Relaxed crystal structures

K2CeF6 (P-62m), relaxed in r2SCAN+rVV10:
{"group": "P-62m", "cell": {"a": 6.468, "c": 3.686}, "sites": [["K", "2c", "1/3", "2/3", 0], ["Ce", "1b", 0, 0, 0.5], ["F", "3f", 0.2294, 0, 0], ["F", "3g", 0.6562, 0, 0.5]]}

K2TiF6 (P-3m1), relaxed in r2SCAN+rVV10:
{"group": "P-3m1", "cell": {"a": 5.651, "c": 4.542}, "sites": [["K", "2d", "1/3", "2/3", 0.7034], ["Ti", "1a", 0, 0, 0], ["F", "6i", 0.159, 0.841, 0.2289]]}

K2ZrF6 (P-62m), relaxed in r2SCAN+rVV10:
{"group": "P-62m", "cell": {"a": 6.383, "c": 3.449}, "sites": [["K", "2c", "1/3", "2/3", 0], ["Zr", "1b", 0, 0, 0.5], ["F", "3f", 0.2201, 0, 0], ["F", "3g", 0.6737, 0, 0.5]]}

Cs6K2O (I4/mmm), relaxed in r2SCAN+rVV10:
{"group": "I4/mmm", "cell": {"a": 5.458, "c": 49.911}, "sites": [["K", "4c", 0, 0.5, 0], ["O", "2a", 0, 0, 0], ["Cs", "4e", 0, 0, 0.0553], ["Cs", "4e", 0, 0, 0.37], ["Cs", "4e", 0, 0, 0.2098]]}

Rb6K2O (I4/mmm), relaxed in r2SCAN+rVV10:
{"group": "I4/mmm", "cell": {"a": 5.41, "c": 41.637}, "sites": [["K", "4c", 0, 0.5, 0], ["O", "2a", 0, 0, 0], ["Rb", "4e", 0, 0, 0.0647], ["Rb", "4e", 0, 0, 0.3617], ["Rb", "4e", 0, 0, 0.2134]]}

Cs6K2O (I4/mmm), relaxed in r2SCAN+rVV10:
{"group": "I4/mmm", "cell": {"a": 9.707, "c": 14.949}, "sites": [["O", "2a", 0, 0, 0], ["K", "4e", 0, 0, 0.1791], ["Cs", "8h", 0.214, 0.214, 0], ["Cs", "4d", 0, 0.5, 0.25]]}

K2ZrH6 (P-62m), relaxed in r2SCAN+rVV10:
{"group": "P-62m", "cell": {"a": 6.31, "c": 3.301}, "sites": [["K", "2c", "1/3", "2/3", 0], ["Zr", "1b", 0, 0, 0.5], ["H", "3f", 0.1989, 0, 0], ["H", "3g", 0.6873, 0, 0.5]]}

K2TiH6 (P-62m), relaxed in r2SCAN+rVV10:
{"group": "P-62m", "cell": {"a": 6.152, "c": 3.08}, "sites": [["K", "2c", "1/3", "2/3", 0], ["Ti", "1b", 0, 0, 0.5], ["H", "3f", 0.189, 0, 0], ["H", "3g", 0.7048, 0, 0.5]]}

K2TiH6 (P-62m), relaxed in r2SCAN:
{"group": "P-62m", "cell": {"a": 6.185, "c": 3.093}, "sites": [["K", "2c", "1/3", "2/3", 0], ["Ti", "1b", 0, 0, 0.5], ["H", "3f", 0.1879, 0, 0], ["H", "3g", 0.7062, 0, 0.5]]}
